Relaxed structures: amorphous Ga0.6Zr0.4O1.24N0.31 on 4H-SiC

The learned potential PET-MAD made the insulator by melting and quenching. DFT then relaxed each cell, the stacks only partly.

A periodic stack with two interfaces, and hydrogen caps where the channel is cut (C120Ga25H24N15O61Si120Zr17), relaxed in r2SCAN:
382
Lattice="9.2284 5.328 0 -9.2284 5.328 0 0 0 45.0799" pbc="T T T"
Si -6.151 5.277 0.036
Si -0.01 5.306 0.01
Si 1.534 7.949 0.021
Si -1.523 7.97 0.049
Si 1.577 2.65 0.067
Si 6.141 5.302 0.063
C 0.006 1.771 0.626
C -4.61 4.422 0.644
C -1.561 4.42 0.584
C 1.538 4.434 0.621
C 4.601 4.416 0.621
C -6.128 7.064 0.646
C -3.056 7.076 0.622
C 3.088 7.068 0.569
C 6.168 7.088 0.612
C 1.526 9.743 0.619
C -1.513 9.762 0.617
C 0.001 7.076 0.655
Si -3.072 1.777 2.505
Si -0.003 1.774 2.512
Si -4.611 4.439 2.514
Si -1.547 4.436 2.493
Si 1.542 4.446 2.504
Si 4.604 4.437 2.502
Si -6.142 7.098 2.518
Si -3.076 7.097 2.509
Si 0 7.099 2.525
Si 3.08 7.093 2.483
Si -1.528 9.769 2.512
Si 1.533 9.767 2.51
C -1.538 0.888 3.142
C 1.538 0.888 3.142
C -6.152 3.552 3.142
C -3.076 3.552 3.142
C 0 3.552 3.142
C 3.076 3.552 3.142
C 6.152 3.552 3.142
C -4.614 6.216 3.142
C -1.538 6.216 3.142
C 1.538 6.216 3.142
C 4.614 6.216 3.142
C 0 8.88 3.142
Si -1.538 0.888 5.036
Si 1.538 0.888 5.036
Si -6.152 3.552 5.036
Si -3.076 3.552 5.036
Si 0 3.552 5.036
Si 3.076 3.552 5.036
Si 6.152 3.552 5.036
Si -4.614 6.216 5.036
Si -1.538 6.216 5.036
Si 1.538 6.216 5.036
Si 4.614 6.216 5.036
Si 0 8.88 5.036
C -3.076 1.776 5.666
C 0 1.776 5.666
C 3.076 1.776 5.666
C -7.69 4.44 5.666
C -4.614 4.44 5.666
C -1.538 4.44 5.666
C 1.538 4.44 5.666
C 4.614 4.44 5.666
C 7.69 4.44 5.666
C -3.076 7.104 5.666
C 0 7.104 5.666
C 3.076 7.104 5.666
Si -3.076 1.776 7.554
Si 0 1.776 7.554
Si 3.076 1.776 7.554
Si -7.69 4.44 7.554
Si -4.614 4.44 7.554
Si -1.538 4.44 7.554
Si 1.538 4.44 7.554
Si 4.614 4.44 7.554
Si 7.69 4.44 7.554
Si -3.076 7.104 7.554
Si 0 7.104 7.554
Si 3.076 7.104 7.554
C 0 0 8.178
C -4.614 2.664 8.178
C -1.538 2.664 8.178
C 1.538 2.664 8.178
C 4.614 2.664 8.178
C -6.152 5.328 8.178
C -3.076 5.328 8.178
C 0 5.328 8.178
C 3.076 5.328 8.178
C 6.152 5.328 8.178
C -1.538 7.992 8.178
C 1.538 7.992 8.178
Si 0 0 10.071
Si -4.614 2.664 10.071
Si -1.538 2.664 10.071
Si 1.538 2.664 10.071
Si 4.614 2.664 10.071
Si -6.152 5.328 10.071
Si -3.076 5.328 10.071
Si 0 5.328 10.071
Si 3.076 5.328 10.071
Si 6.152 5.328 10.071
Si -1.538 7.992 10.071
Si 1.538 7.992 10.071
C -3.076 1.776 10.702
C 0 1.776 10.702
C 3.076 1.776 10.702
C -7.69 4.44 10.702
C -4.614 4.44 10.702
C -1.538 4.44 10.702
C 1.538 4.44 10.702
C 4.614 4.44 10.702
C 7.69 4.44 10.702
C -3.076 7.104 10.702
C 0 7.104 10.702
C 3.076 7.104 10.702
H -3.076 1.776 11.772
H 0 1.776 11.772
H 3.076 1.776 11.772
H -7.69 4.44 11.772
H -4.614 4.44 11.772
H -1.538 4.44 11.772
H 1.538 4.44 11.772
H 4.614 4.44 11.772
H 7.69 4.44 11.772
H -3.076 7.104 11.772
H 0 7.104 11.772
H 3.076 7.104 11.772
H -3.076 1.776 15.632
H 0 1.776 15.632
H 3.076 1.776 15.632
H -7.69 4.44 15.632
H -4.614 4.44 15.632
H -1.538 4.44 15.632
H 1.538 4.44 15.632
H 4.614 4.44 15.632
H 7.69 4.44 15.632
H -3.076 7.104 15.632
H 0 7.104 15.632
H 3.076 7.104 15.632
C -3.076 1.776 16.702
C 0 1.776 16.702
C 3.076 1.776 16.702
C -7.69 4.44 16.702
C -4.614 4.44 16.702
C -1.538 4.44 16.702
C 1.538 4.44 16.702
C 4.614 4.44 16.702
C 7.69 4.44 16.702
C -3.076 7.104 16.702
C 0 7.104 16.702
C 3.076 7.104 16.702
Si 0 0 17.333
Si -4.614 2.664 17.333
Si -1.538 2.664 17.333
Si 1.538 2.664 17.333
Si 4.614 2.664 17.333
Si -6.152 5.328 17.333
Si -3.076 5.328 17.333
Si 0 5.328 17.333
Si 3.076 5.328 17.333
Si 6.152 5.328 17.333
Si -1.538 7.992 17.333
Si 1.538 7.992 17.333
C 0 0 19.227
C -4.614 2.664 19.227
C -1.538 2.664 19.227
C 1.538 2.664 19.227
C 4.614 2.664 19.227
C -6.152 5.328 19.227
C -3.076 5.328 19.227
C 0 5.328 19.227
C 3.076 5.328 19.227
C 6.152 5.328 19.227
C -1.538 7.992 19.227
C 1.538 7.992 19.227
Si -3.076 1.776 19.85
Si 0 1.776 19.85
Si 3.076 1.776 19.85
Si -7.69 4.44 19.85
Si -4.614 4.44 19.85
Si -1.538 4.44 19.85
Si 1.538 4.44 19.85
Si 4.614 4.44 19.85
Si 7.69 4.44 19.85
Si -3.076 7.104 19.85
Si 0 7.104 19.85
Si 3.076 7.104 19.85
C -3.076 1.776 21.738
C 0 1.776 21.738
C 3.076 1.776 21.738
C -7.69 4.44 21.738
C -4.614 4.44 21.738
C -1.538 4.44 21.738
C 1.538 4.44 21.738
C 4.614 4.44 21.738
C 7.69 4.44 21.738
C -3.076 7.104 21.738
C 0 7.104 21.738
C 3.076 7.104 21.738
Si -1.538 0.888 22.369
Si 1.538 0.888 22.369
Si -6.152 3.552 22.369
Si -3.076 3.552 22.369
Si 0 3.552 22.369
Si 3.076 3.552 22.369
Si 6.152 3.552 22.369
Si -4.614 6.216 22.369
Si -1.538 6.216 22.369
Si 1.538 6.216 22.369
Si 4.614 6.216 22.369
Si 0 8.88 22.369
C -1.538 0.888 24.262
C 1.538 0.888 24.262
C -6.152 3.552 24.262
C -3.076 3.552 24.262
C 0 3.552 24.262
C 3.076 3.552 24.262
C 6.152 3.552 24.262
C -4.614 6.216 24.262
C -1.538 6.216 24.262
C 1.538 6.216 24.262
C 4.614 6.216 24.262
C 0 8.88 24.262
Si -3.084 1.784 24.915
Si -0.001 1.782 24.89
Si 3.073 1.775 24.91
Si -7.688 4.446 24.924
Si -4.619 4.442 24.923
Si -1.55 4.444 24.883
Si 1.544 4.442 24.894
Si 4.616 4.45 24.882
Si 7.69 4.44 24.89
Si -3.077 7.11 24.884
Si 0.008 7.109 24.901
Si 3.078 7.107 24.91
C -3.081 7.134 26.745
C -3.092 1.792 26.827
C -0.014 1.8 26.763
C 3.07 1.793 26.814
C 1.547 4.444 26.786
C 7.688 4.441 26.771
C -7.697 4.46 26.827
C -4.626 4.452 26.818
C -1.575 4.461 26.755
C 4.616 4.47 26.755
C 0.017 7.107 26.79
C 3.081 7.106 26.781
Si -0.01 5.315 27.328
Si -0.027 0.022 27.399
Si -1.554 2.706 27.385
Si 1.522 2.678 27.422
Si 4.621 2.712 27.351
Si 3.083 5.349 27.421
Si 6.156 5.329 27.383
Si -3.106 5.379 27.42
Si -1.53 7.997 27.396
Si -4.649 2.689 27.518
Si -6.15 5.349 27.503
Si 1.564 8.001 27.476
O -0.161 0.144 29.035
O 4.645 2.832 28.998
O -0.113 5.136 28.957
O 6.206 5.299 29.044
O -3.112 5.584 29.046
O -1.489 7.881 29.018
O 1.436 2.646 29.082
O -1.517 2.731 29.057
O 3.196 5.255 29.057
O 1.692 7.985 29.075
O 4.461 8.039 29.135
N -6.138 5.416 29.249
Ga -1.633 1.056 30
Ga 0.064 3.406 30.148
Ga 2.979 8.885 30.114
Ga -7.832 6.112 30.22
Zr -1.247 6.319 30.208
Zr -4.696 6.72 30.345
Zr 4.548 5.037 30.46
O -0.161 1.72 31.039
O 1.36 9.782 31.097
O 6.087 6.446 31.173
O 0.131 7.278 31.293
O -0.044 4.758 31.416
O -2.938 6.295 31.382
O -6.493 6.896 31.411
O 4.56 3.341 31.564
N -5.46 3.205 31.972
N 3.204 5.894 32.09
Ga 1.269 5.959 32.187
Ga -3.722 2.433 32.296
Zr 0.254 8.958 32.469
O -1.679 9.331 32.786
Zr 3.193 2.563 33.137
Ga -2.911 5.795 33.166
O -3.303 3.943 33.322
O -4.77 6.162 33.39
O 1.509 3.59 33.467
Ga -5.308 4.371 33.51
O 5.829 6.427 33.815
N 0.867 7.117 33.76
Ga 6.156 4.344 33.858
O -7.92 4.617 33.916
Ga 3.853 5.88 33.889
Ga -0.93 6.542 34.209
N 4.327 4.061 34.309
Ga 0.404 3.554 34.912
Ga 1.057 0.679 35.191
O -0.787 4.934 35.254
Ga 7.052 6.55 35.28
N 2.623 1.752 35.356
O -5.678 4.24 35.366
O 3.539 6.928 35.401
Zr 1.729 8.185 35.449
N -0.426 1.929 35.54
O 6.938 4.677 35.56
O -0.887 7.512 35.809
Zr 3.322 3.586 36.209
O 1.452 4.323 36.323
O 0.858 9.89 36.348
O -4.08 7.498 36.418
Zr -5.382 5.807 36.678
O -2.814 1.909 36.88
Zr -0.107 5.816 36.998
Zr -2.335 8.411 36.974
Ga 4.556 6.847 37.057
O 1.385 7.112 37.065
O 4.299 5.05 37.403
Ga -0.945 2.438 37.489
O -3.996 5.007 37.934
O -1.651 6.7 38.055
Ga 0.705 10.248 38.13
O 3.138 2.781 38.184
N -0.9 4.147 38.359
N -6.66 5.271 38.441
O 0.245 1.411 38.53
O -0.805 9.285 38.451
O 4.034 7.731 38.565
O -3.269 8.747 38.79
Ga 4.271 4.035 39.068
Zr -2.595 5.383 39.33
Ga -5.437 4.142 39.365
Zr 2.173 1.755 39.67
Ga -1.746 8.712 39.936
Ga -0.105 4.071 40.061
Ga 3.937 6.873 40.272
N 3.578 5.048 40.486
O -2.168 6.994 40.648
N -4.213 4.82 40.704
O 3.929 2.446 40.756
O 0.747 5.726 40.801
O 2.83 8.324 40.764
O 5.631 7.283 40.884
N 0.983 2.969 41.055
O -1.596 4.532 41.086
O 6.675 4.45 41.198
O -6.949 5.756 41.19
O -0.138 8.612 41.269
Ga 2.002 4.648 41.756
Zr -0.687 6.576 41.987
Zr -3.163 3.41 42.067
Zr -4.996 6.243 42.102
Zr 1.659 9.314 42.053
Zr 4.773 4.237 42.179
Ga 0.241 1.968 42.573
Ga -1.435 9.77 42.642
N 0.044 0.107 43.227
N 3.138 5.104 43.224
O -1.446 2.643 43.353
O -3.232 5.317 43.357
N -4.53 7.875 43.351
O 1.628 2.592 43.542
O -4.459 2.744 43.455
O -6.18 5.135 43.467
O 6.18 5.172 43.504
O -0.065 5.369 43.462
O 1.448 7.933 43.466
O -1.454 8.019 43.465
Si 3.062 5.276 44.946
Si 0.028 0.021 45.029
Si -1.523 2.647 45.045
Si -3.108 5.316 45.02
Si -4.594 7.964 45.048
Si -4.6 2.657 45.062

A periodic stack with two interfaces, and hydrogen caps where the channel is cut (C120Ga25H24N15O61Si120Zr17), relaxed in r2SCAN:
382
Lattice="9.2284 5.328 0 -9.2284 5.328 0 0 0 45.6756" pbc="T T T"
Si -4.568 2.659 0.029
Si 3.093 5.291 0.046
Si 6.183 5.279 0.013
Si -0.014 5.285 0.076
Si -1.464 7.958 0.091
C 0.024 1.75 0.596
C -4.605 4.43 0.617
C -1.552 4.402 0.643
C 1.551 4.402 0.619
C 4.635 4.413 0.63
C -6.12 7.077 0.582
C -3.052 7.096 0.6
C 3.122 7.079 0.616
C 6.18 7.072 0.61
C -1.503 9.745 0.646
C 1.552 9.707 0.582
C 0.042 7.059 0.681
Si 0.005 1.774 2.496
Si -4.614 4.44 2.508
Si -1.544 4.429 2.519
Si 1.541 4.428 2.511
Si 4.618 4.433 2.517
Si -6.147 7.1 2.489
Si -3.077 7.101 2.507
Si 0.011 7.098 2.54
Si 3.084 7.102 2.515
Si 6.16 7.099 2.51
Si -1.53 9.767 2.523
Si 1.538 9.754 2.493
C -1.538 0.888 3.142
C 1.538 0.888 3.142
C -6.152 3.552 3.142
C -3.076 3.552 3.142
C 0 3.552 3.142
C 3.076 3.552 3.142
C 6.152 3.552 3.142
C -4.614 6.216 3.142
C -1.538 6.216 3.142
C 1.538 6.216 3.142
C 4.614 6.216 3.142
C 0 8.88 3.142
Si -1.538 0.888 5.036
Si 1.538 0.888 5.036
Si -6.152 3.552 5.036
Si -3.076 3.552 5.036
Si 0 3.552 5.036
Si 3.076 3.552 5.036
Si 6.152 3.552 5.036
Si -4.614 6.216 5.036
Si -1.538 6.216 5.036
Si 1.538 6.216 5.036
Si 4.614 6.216 5.036
Si 0 8.88 5.036
C -3.076 1.776 5.666
C 0 1.776 5.666
C 3.076 1.776 5.666
C -7.69 4.44 5.666
C -4.614 4.44 5.666
C -1.538 4.44 5.666
C 1.538 4.44 5.666
C 4.614 4.44 5.666
C 7.69 4.44 5.666
C -3.076 7.104 5.666
C 0 7.104 5.666
C 3.076 7.104 5.666
Si -3.076 1.776 7.554
Si 0 1.776 7.554
Si 3.076 1.776 7.554
Si -7.69 4.44 7.554
Si -4.614 4.44 7.554
Si -1.538 4.44 7.554
Si 1.538 4.44 7.554
Si 4.614 4.44 7.554
Si 7.69 4.44 7.554
Si -3.076 7.104 7.554
Si 0 7.104 7.554
Si 3.076 7.104 7.554
C 0 0 8.178
C -4.614 2.664 8.178
C -1.538 2.664 8.178
C 1.538 2.664 8.178
C 4.614 2.664 8.178
C -6.152 5.328 8.178
C -3.076 5.328 8.178
C 0 5.328 8.178
C 3.076 5.328 8.178
C 6.152 5.328 8.178
C -1.538 7.992 8.178
C 1.538 7.992 8.178
Si 0 0 10.071
Si -4.614 2.664 10.071
Si -1.538 2.664 10.071
Si 1.538 2.664 10.071
Si 4.614 2.664 10.071
Si -6.152 5.328 10.071
Si -3.076 5.328 10.071
Si 0 5.328 10.071
Si 3.076 5.328 10.071
Si 6.152 5.328 10.071
Si -1.538 7.992 10.071
Si 1.538 7.992 10.071
C -3.076 1.776 10.702
C 0 1.776 10.702
C 3.076 1.776 10.702
C -7.69 4.44 10.702
C -4.614 4.44 10.702
C -1.538 4.44 10.702
C 1.538 4.44 10.702
C 4.614 4.44 10.702
C 7.69 4.44 10.702
C -3.076 7.104 10.702
C 0 7.104 10.702
C 3.076 7.104 10.702
H -3.076 1.776 11.772
H 0 1.776 11.772
H 3.076 1.776 11.772
H -7.69 4.44 11.772
H -4.614 4.44 11.772
H -1.538 4.44 11.772
H 1.538 4.44 11.772
H 4.614 4.44 11.772
H 7.69 4.44 11.772
H -3.076 7.104 11.772
H 0 7.104 11.772
H 3.076 7.104 11.772
H -3.076 1.776 15.632
H 0 1.776 15.632
H 3.076 1.776 15.632
H -7.69 4.44 15.632
H -4.614 4.44 15.632
H -1.538 4.44 15.632
H 1.538 4.44 15.632
H 4.614 4.44 15.632
H 7.69 4.44 15.632
H -3.076 7.104 15.632
H 0 7.104 15.632
H 3.076 7.104 15.632
C -3.076 1.776 16.702
C 0 1.776 16.702
C 3.076 1.776 16.702
C -7.69 4.44 16.702
C -4.614 4.44 16.702
C -1.538 4.44 16.702
C 1.538 4.44 16.702
C 4.614 4.44 16.702
C 7.69 4.44 16.702
C -3.076 7.104 16.702
C 0 7.104 16.702
C 3.076 7.104 16.702
Si 0 0 17.333
Si -4.614 2.664 17.333
Si -1.538 2.664 17.333
Si 1.538 2.664 17.333
Si 4.614 2.664 17.333
Si -6.152 5.328 17.333
Si -3.076 5.328 17.333
Si 0 5.328 17.333
Si 3.076 5.328 17.333
Si 6.152 5.328 17.333
Si -1.538 7.992 17.333
Si 1.538 7.992 17.333
C 0 0 19.227
C -4.614 2.664 19.227
C -1.538 2.664 19.227
C 1.538 2.664 19.227
C 4.614 2.664 19.227
C -6.152 5.328 19.227
C -3.076 5.328 19.227
C 0 5.328 19.227
C 3.076 5.328 19.227
C 6.152 5.328 19.227
C -1.538 7.992 19.227
C 1.538 7.992 19.227
Si -3.076 1.776 19.85
Si 0 1.776 19.85
Si 3.076 1.776 19.85
Si -7.69 4.44 19.85
Si -4.614 4.44 19.85
Si -1.538 4.44 19.85
Si 1.538 4.44 19.85
Si 4.614 4.44 19.85
Si 7.69 4.44 19.85
Si -3.076 7.104 19.85
Si 0 7.104 19.85
Si 3.076 7.104 19.85
C -3.076 1.776 21.738
C 0 1.776 21.738
C 3.076 1.776 21.738
C -7.69 4.44 21.738
C -4.614 4.44 21.738
C -1.538 4.44 21.738
C 1.538 4.44 21.738
C 4.614 4.44 21.738
C 7.69 4.44 21.738
C -3.076 7.104 21.738
C 0 7.104 21.738
C 3.076 7.104 21.738
Si -1.538 0.888 22.368
Si 1.538 0.888 22.368
Si -6.152 3.552 22.368
Si -3.076 3.552 22.368
Si 0 3.552 22.368
Si 3.076 3.552 22.368
Si 6.152 3.552 22.368
Si -4.614 6.216 22.368
Si -1.538 6.216 22.368
Si 1.538 6.216 22.368
Si 4.614 6.216 22.368
Si 0 8.88 22.368
C -1.538 0.888 24.262
C 1.538 0.888 24.262
C -6.152 3.552 24.262
C -3.076 3.552 24.262
C 0 3.552 24.262
C 3.076 3.552 24.262
C 6.152 3.552 24.262
C -4.614 6.216 24.262
C -1.538 6.216 24.262
C 1.538 6.216 24.262
C 4.614 6.216 24.262
C 0 8.88 24.262
Si -3.071 1.782 24.909
Si 0.004 1.792 24.9
Si 3.073 1.781 24.886
Si -4.61 4.442 24.901
Si -1.544 4.446 24.909
Si 1.532 4.437 24.877
Si 4.61 4.444 24.89
Si 7.674 4.435 24.895
Si -3.074 7.097 24.9
Si -0.005 7.107 24.891
Si 3.068 7.117 24.885
Si 1.529 9.769 24.877
C -3.073 1.807 26.807
C 0.004 1.835 26.799
C 3.072 1.804 26.773
C 7.63 4.441 26.793
C -4.626 4.454 26.795
C -1.552 4.475 26.803
C 1.514 4.46 26.764
C 4.578 4.47 26.782
C -3.084 7.103 26.791
C -0.023 7.123 26.787
C 3.037 7.156 26.777
C 1.481 9.798 26.753
Si -0.086 0.056 27.328
Si 3.026 5.378 27.341
Si -4.632 2.678 27.388
Si 1.564 2.711 27.432
Si 4.629 2.684 27.369
Si -6.192 5.338 27.353
Si -0.008 5.349 27.376
Si 6.107 5.364 27.437
Si -1.572 7.991 27.433
Si 1.477 8.046 27.413
Si -1.533 2.716 27.482
Si -3.091 5.332 27.51
O 8.965 5.467 28.944
O 2.887 5.513 28.979
O -4.531 7.933 29.014
O -1.449 2.826 29.09
O 1.826 2.873 29.12
N -6.288 5.335 29.057
O 0.108 5.39 29.063
O 5.92 5.42 29.064
O -1.576 7.844 29.097
O 4.523 7.946 29.05
O 1.247 8.181 29.078
N -3.09 5.266 29.262
Ga -5.976 7.069 29.849
Zr -8.078 4.881 30.123
Ga -0.099 7.127 30.07
Ga -1.63 4.27 30.234
Ga 1.577 4.591 30.241
Zr 4.465 6.01 30.285
Zr -4.696 4.225 30.441
Ga -3.128 7.02 30.378
O 3.316 4.49 31.106
O -1.45 6.23 31.208
N -4.827 6.371 31.227
O 1.207 6.411 31.326
O 1.354 1.113 31.421
O 0.02 3.985 31.35
O -6.522 4.371 31.417
O -3.117 8.582 31.533
O 0.127 8.931 31.525
O -3.014 3.587 31.555
O 3.868 7.545 31.557
O 5.54 5.612 32.091
Zr 7.537 4.583 32.269
Zr 2.11 8.032 32.392
N -1.33 1.291 32.685
Ga -3.048 2.042 32.698
O 2.588 2.812 32.748
Zr 4.366 3.668 32.709
Zr 0.409 2.347 32.783
Zr -6.156 6.107 32.874
Zr -0.325 5.724 32.955
O -6.26 4.148 33.752
O -4.583 7.189 33.817
O 0.538 4.107 33.936
O 0.968 7.093 33.892
O -1.933 9.288 34.051
O -1.776 6.079 34.173
O 1.365 1.187 34.278
O 3.534 5.003 34.257
O 5.183 7.609 34.318
Ga -5.056 3.782 35.048
Ga -3.353 6.474 35.02
Ga 1.959 4.37 35.171
Ga 4.244 6.333 35.314
Ga 1.017 7.167 35.787
O 2.947 7.781 35.849
Ga -1.702 9.187 35.839
N -4.243 5.135 35.95
Ga 1.569 1.553 36.091
O 2.86 2.988 36.108
O -3.16 8.023 36.235
N 1.036 5.438 36.43
O -0.003 8.619 36.351
O 7.263 5.412 36.759
N 0.177 2.464 36.946
O -7.058 5.341 36.975
N 4.254 5.863 37.129
Ga -0.136 4.272 37.279
Zr 4.469 3.223 37.396
Ga -5.145 5.275 37.596
Ga 3.392 7.533 37.777
Ga 1 9.429 37.778
Ga -0.883 1.338 37.889
Ga 5.886 5.848 37.993
O -1.537 4.443 38.406
N -5.058 6.954 38.526
N -4.831 3.697 38.651
N 1.816 8.048 38.673
O -0.06 10.558 38.822
O 5.403 4.262 38.947
N -2.322 1.597 39.102
Zr -2.866 3.528 39.552
Ga -5.325 6.887 40.353
Zr 2.752 8.81 40.381
Ga 8.715 5.268 40.61
Ga 5.523 4.619 40.717
O -5.76 5.291 41.141
O 4.408 7.951 41.287
O 1.033 9.787 41.291
O 2.445 2.243 41.356
O -2.392 3.962 41.437
O -4.243 8.13 41.352
O 1.923 7.224 41.55
N 7.185 4.74 41.611
O 4.051 5.226 41.649
O -1.356 7.076 41.686
O -0.173 1.471 41.808
O 1.014 4.609 42.016
Zr -7.444 5.93 42.548
Zr 0.301 6.494 42.605
Zr 3.123 3.611 42.662
Zr 3.52 6.922 42.717
Zr -2.582 8.215 42.674
Ga 0.06 3.248 42.908
Ga -2.992 3.734 43.114
Ga 7.696 6.069 43.096
N -1.56 2.614 43.86
N 1.626 2.571 43.867
O -4.481 2.715 44.022
O 4.687 2.787 43.963
O 6.282 5.192 44.047
O -9.203 5.338 43.998
O -6.265 5.266 44.007
O -3.112 5.325 44.021
O 1.633 7.598 44.011
O -0.148 5.239 44.135
O 3.132 5.263 44.066
O -1.283 7.913 44.139
Si -1.515 2.636 45.646
Si 1.569 2.619 45.602
Si -6.149 5.29 45.635
Si 1.566 7.901 45.642
Si -4.586 7.983 45.637
Si -3.068 5.32 45.656
Si 0.031 10.619 45.657
